Relaxed structures from a DFT study of C on Si's site next to Ti on Si's site in SiC (P63mc); 4H polytype

They can include metastable forms, forms that only their symmetry keeps from distorting, and reference structures, such as a clean host or a free molecule. Many lattices were held, and may come from another functional. Learned potentials proposed many of the starting structures, and made any amorphous part.

A supercell with the defect (49 C, 46 Si and 1 Ti atoms), relaxed in r2SCAN:
96
Lattice="9.2337 5.3311 0 -9.2337 5.3311 0 0 5.3311 10.0772" pbc="T T T"
Si -1.511 2.631 0.005
Si 1.479 2.639 0.008
Si 4.624 2.674 0.001
Si 0.002 5.343 0.003
Si 6.193 5.317 0.011
Si -1.53 8.046 0.003
Si 1.513 8.031 0.005
Si 4.634 7.969 0.002
C -0.015 10.665 1.689
C -1.543 2.666 1.889
C 1.533 2.668 1.892
C -3.074 5.33 1.886
C -0.001 5.332 1.892
C 3.075 5.33 1.888
C 6.149 5.329 1.896
C -4.62 7.999 1.894
C -1.543 7.995 1.887
C 1.535 7.994 1.888
C 4.619 7.991 1.893
C -6.151 5.333 1.951
Si -0.006 1.758 2.474
Si -4.611 4.441 2.522
Si -1.538 4.44 2.518
Si 1.537 4.444 2.522
Si 4.613 4.444 2.527
Si -6.159 7.112 2.525
Si -3.079 7.108 2.518
Si -0.004 7.109 2.517
Si 3.076 7.108 2.521
Si 6.157 7.105 2.523
Si -1.529 9.779 2.474
Si 1.516 9.782 2.469
C -1.54 4.438 4.409
C 1.538 4.443 4.418
C -6.159 7.116 4.422
C -3.077 7.107 4.413
C -0.003 7.105 4.408
C 3.075 7.108 4.42
C 6.157 7.108 4.417
C -4.622 9.778 4.427
C -1.528 9.775 4.388
C 1.519 9.777 4.388
C 4.624 9.774 4.42
C -0.003 12.422 4.386
Si -3.073 5.332 5.045
Si -0.006 5.33 5.024
Si -7.707 7.996 5.034
Si -4.616 7.997 5.039
Si -1.537 7.995 5.034
Si 1.53 7.998 5.032
Si 4.617 8 5.038
Si 7.699 7.995 5.035
Si -3.071 10.662 5.029
Si -0.004 10.661 5.032
Si 3.071 10.663 5.025
Si 3.069 5.336 5.06
C -0.015 5.329 6.896
C -4.613 7.991 6.922
C -1.537 7.987 6.934
C 1.528 7.991 6.93
C 4.614 8.001 6.92
C -3.068 10.657 6.919
C -0.003 10.663 6.92
C 3.071 10.659 6.925
C 6.164 10.664 6.938
C -1.533 13.335 6.935
C 1.518 13.333 6.93
C -6.172 10.668 6.979
Si -1.517 6.203 7.584
Si 1.468 6.214 7.582
Si -6.159 8.86 7.551
Si -3.075 8.879 7.555
Si -0.006 8.891 7.559
Si 3.068 8.877 7.554
Si 6.153 8.888 7.56
Si 4.62 11.544 7.557
Si -4.596 11.563 7.551
Si -1.532 11.559 7.557
Si 1.53 11.555 7.555
Si -0.009 14.257 7.582
C -6.146 8.764 9.42
C -4.516 11.6 9.414
C -1.406 6.125 9.52
C 1.234 6.164 9.488
C -3.058 8.862 9.451
C -0.014 8.907 9.455
C 3.05 8.851 9.451
C 6.152 8.895 9.455
C 4.649 11.526 9.453
C -1.507 11.586 9.452
C 1.522 11.57 9.452
C -0.014 14.416 9.513
Ti -6.206 10.665 10.006
Si -3.045 10.666 10.072
Si 3.075 10.657 10.074
C 9.188 10.678 10.068

A supercell with the defect (49 C, 46 Si and 1 Ti atoms), relaxed in HSE06:
96
Lattice="9.2337 5.3311 0 -9.2337 5.3311 0 0 5.3311 10.0772" pbc="T T T"
Si -1.509 2.628 0.005
Si 1.478 2.637 0.007
Si 4.625 2.675 0
Si 0.002 5.343 0.002
Si 6.195 5.317 0.01
Si -1.529 8.047 0.002
Si 1.511 8.033 0.005
Si 4.635 7.969 0.002
C -0.016 10.664 1.677
C -1.542 2.666 1.889
C 1.533 2.667 1.892
C -6.151 5.333 1.947
C -3.074 5.33 1.886
C -0.001 5.332 1.892
C 3.074 5.33 1.888
C 6.149 5.329 1.897
C -4.62 8 1.894
C -1.543 7.995 1.887
C 1.535 7.994 1.889
C 4.619 7.991 1.894
Si -0.006 1.756 2.472
Si -4.61 4.44 2.523
Si -1.538 4.44 2.518
Si 1.537 4.443 2.521
Si 4.613 4.444 2.527
Si -6.159 7.113 2.526
Si -3.079 7.107 2.518
Si -0.004 7.109 2.517
Si 3.076 7.108 2.52
Si 6.158 7.105 2.524
Si -1.528 9.78 2.473
Si 1.514 9.783 2.468
C -1.54 4.438 4.409
C 1.538 4.442 4.418
C -6.16 7.116 4.423
C -3.077 7.107 4.414
C -0.003 7.105 4.408
C 3.075 7.108 4.42
C 6.157 7.108 4.418
C -4.622 9.778 4.427
C -1.527 9.775 4.387
C 1.518 9.777 4.387
C 4.624 9.774 4.421
C -0.003 12.421 4.385
Si -3.072 5.332 5.045
Si -0.006 5.33 5.023
Si -7.707 7.995 5.034
Si -4.617 7.997 5.039
Si -1.537 7.995 5.034
Si 1.53 7.998 5.032
Si 4.617 8 5.037
Si 7.7 7.995 5.035
Si -3.07 10.661 5.028
Si -0.004 10.66 5.033
Si 3.07 10.663 5.024
Si 3.069 5.336 5.06
C -0.015 5.329 6.895
C -4.614 7.991 6.923
C -1.537 7.987 6.935
C 1.528 7.991 6.931
C 4.615 8.001 6.921
C -3.068 10.657 6.919
C -0.003 10.663 6.921
C 3.071 10.659 6.925
C 6.165 10.665 6.939
C -1.532 13.335 6.936
C 1.517 13.334 6.931
C -6.173 10.669 6.978
Si -6.159 8.861 7.55
Si -4.596 11.562 7.55
Si -1.516 6.202 7.587
Si 1.467 6.214 7.583
Si -3.074 8.879 7.556
Si -0.006 8.891 7.56
Si 3.068 8.877 7.554
Si 6.153 8.888 7.561
Si 4.62 11.545 7.556
Si -1.533 11.559 7.557
Si 1.53 11.556 7.555
Si -0.009 14.258 7.584
C -6.146 8.77 9.422
C -4.521 11.598 9.416
C -1.396 6.119 9.524
C 1.232 6.157 9.493
C -3.057 8.861 9.452
C -0.014 8.906 9.455
C 3.049 8.85 9.451
C 6.152 8.895 9.455
C 4.65 11.526 9.453
C -1.506 11.587 9.452
C 1.522 11.572 9.452
C -0.014 14.427 9.517
Ti -6.207 10.665 10.007
Si -3.044 10.666 10.072
Si 3.075 10.658 10.074
C 9.187 10.675 10.069

A supercell with the defect (49 C, 46 Si and 1 Ti atoms), relaxed in PBEsol:
96
Lattice="9.2337 5.3311 0 -9.2337 5.3311 0 0 5.3311 10.0772" pbc="T T T"
Si -1.509 2.625 0.005
Si 1.48 2.632 0.007
Si 4.622 2.674 0.002
Si 0.003 5.342 0.003
Si 6.196 5.318 0.01
Si -1.528 8.048 0.002
Si 1.506 8.039 0.005
Si 4.636 7.971 0.003
C -0.017 10.664 1.667
C -1.543 2.665 1.889
C 1.533 2.667 1.893
C -6.15 5.333 1.939
C -3.073 5.33 1.887
C 0 5.331 1.893
C 3.074 5.33 1.888
C 6.148 5.329 1.898
C -4.62 8 1.895
C -1.544 7.994 1.887
C 1.534 7.994 1.889
C 4.619 7.991 1.894
Si -0.005 1.753 2.471
Si -4.61 4.441 2.519
Si -1.538 4.439 2.518
Si 1.538 4.443 2.522
Si 4.613 4.445 2.528
Si -6.159 7.112 2.523
Si -3.079 7.107 2.519
Si -0.004 7.109 2.517
Si 3.075 7.108 2.52
Si 6.158 7.105 2.524
Si -1.526 9.78 2.472
Si 1.512 9.785 2.462
C -1.54 4.438 4.41
C 1.539 4.443 4.418
C -6.16 7.116 4.421
C -3.077 7.107 4.414
C -0.003 7.105 4.408
C 3.075 7.109 4.419
C 6.158 7.109 4.418
C -4.622 9.779 4.427
C -1.527 9.775 4.386
C 1.519 9.778 4.383
C 4.624 9.775 4.419
C -0.003 12.42 4.383
Si -3.072 5.333 5.046
Si -0.005 5.331 5.023
Si -7.708 7.996 5.034
Si -4.617 7.997 5.038
Si -1.537 7.995 5.034
Si 1.53 7.999 5.031
Si 4.618 8.001 5.037
Si 7.701 7.995 5.036
Si -3.07 10.661 5.029
Si -0.003 10.66 5.033
Si 3.07 10.663 5.022
Si 3.069 5.337 5.061
C -0.015 5.329 6.896
C -4.614 7.992 6.923
C -1.537 7.986 6.935
C 1.529 7.99 6.931
C 4.614 8.002 6.92
C -3.068 10.656 6.92
C -0.002 10.662 6.921
C 3.07 10.659 6.924
C 6.165 10.665 6.94
C -1.532 13.335 6.936
C 1.516 13.334 6.932
C -6.173 10.67 6.979
Si -4.597 11.562 7.55
Si -1.517 6.203 7.59
Si 1.469 6.214 7.588
Si -6.159 8.863 7.551
Si -3.075 8.879 7.556
Si -0.005 8.89 7.56
Si 3.068 8.878 7.554
Si 6.153 8.888 7.561
Si 4.619 11.545 7.556
Si -1.533 11.559 7.558
Si 1.53 11.557 7.556
Si -0.009 14.258 7.588
C -6.146 8.771 9.423
C -4.519 11.597 9.416
C -1.392 6.115 9.527
C 1.225 6.151 9.496
C -3.055 8.86 9.452
C -0.013 8.905 9.455
C 3.047 8.85 9.451
C 6.15 8.894 9.456
C 4.65 11.526 9.453
C -1.506 11.588 9.452
C 1.522 11.575 9.452
C -0.017 14.435 9.521
Ti -6.207 10.668 10.001
Si -3.043 10.664 10.073
Si 3.074 10.658 10.073
C 9.186 10.674 10.069

A supercell with the defect (49 C, 46 Si and 1 Ti atoms), relaxed in RPBE:
96
Lattice="9.2337 5.3311 0 -9.2337 5.3311 0 0 5.3311 10.0772" pbc="T T T"
Si -1.511 2.627 0.004
Si 1.479 2.635 0.006
Si 4.624 2.675 0.001
Si 0.003 5.342 0.003
Si 6.194 5.319 0.01
Si -1.528 8.046 0.001
Si 1.508 8.034 0.004
Si 4.635 7.97 0.002
C -0.016 10.664 1.676
C -1.543 2.665 1.889
C 1.533 2.667 1.892
C -6.151 5.333 1.95
C -3.073 5.33 1.886
C 0 5.332 1.893
C 3.074 5.33 1.888
C 6.149 5.329 1.898
C -4.62 8 1.894
C -1.543 7.995 1.887
C 1.535 7.994 1.889
C 4.619 7.991 1.894
Si -0.005 1.754 2.473
Si -4.61 4.44 2.522
Si -1.538 4.439 2.518
Si 1.538 4.443 2.522
Si 4.613 4.445 2.528
Si -6.159 7.113 2.525
Si -3.079 7.107 2.518
Si -0.004 7.109 2.517
Si 3.076 7.108 2.521
Si 6.158 7.105 2.524
Si -1.526 9.78 2.474
Si 1.512 9.784 2.467
C -1.54 4.438 4.409
C 1.539 4.443 4.418
C -6.16 7.117 4.423
C -3.077 7.107 4.413
C -0.003 7.105 4.408
C 3.075 7.108 4.419
C 6.157 7.109 4.418
C -4.622 9.779 4.427
C -1.527 9.774 4.386
C 1.518 9.778 4.386
C 4.624 9.775 4.42
C -0.003 12.421 4.384
Si -3.072 5.332 5.046
Si -0.006 5.33 5.023
Si -7.708 7.996 5.034
Si -4.616 7.997 5.038
Si -1.537 7.995 5.034
Si 1.53 7.999 5.031
Si 4.618 8 5.037
Si 7.7 7.995 5.035
Si -3.07 10.661 5.028
Si -0.004 10.66 5.033
Si 3.07 10.663 5.023
Si 3.069 5.336 5.061
C -0.015 5.329 6.895
C -4.614 7.992 6.923
C -1.537 7.986 6.935
C 1.529 7.991 6.93
C 4.614 8.002 6.92
C -3.067 10.656 6.919
C -0.002 10.662 6.921
C 3.07 10.659 6.924
C 6.165 10.665 6.939
C -1.532 13.335 6.936
C 1.516 13.333 6.931
C -6.173 10.67 6.98
Si -6.16 8.861 7.55
Si -4.596 11.563 7.549
Si -1.517 6.203 7.588
Si 1.468 6.215 7.585
Si -3.075 8.879 7.556
Si -0.005 8.89 7.56
Si 3.068 8.878 7.554
Si 6.153 8.888 7.561
Si 4.619 11.545 7.556
Si -1.533 11.559 7.558
Si 1.53 11.556 7.555
Si -0.009 14.257 7.587
C -6.146 8.765 9.42
C -4.514 11.6 9.414
C -1.398 6.119 9.524
C 1.226 6.159 9.491
C 3.048 8.85 9.451
C -3.057 8.861 9.452
C -0.014 8.906 9.455
C 6.152 8.895 9.455
C 4.65 11.525 9.453
C -1.505 11.587 9.451
C 1.523 11.572 9.451
C -0.015 14.427 9.517
Ti -6.206 10.668 10.004
Si -3.042 10.664 10.072
Si 3.074 10.657 10.073
C 9.186 10.675 10.069
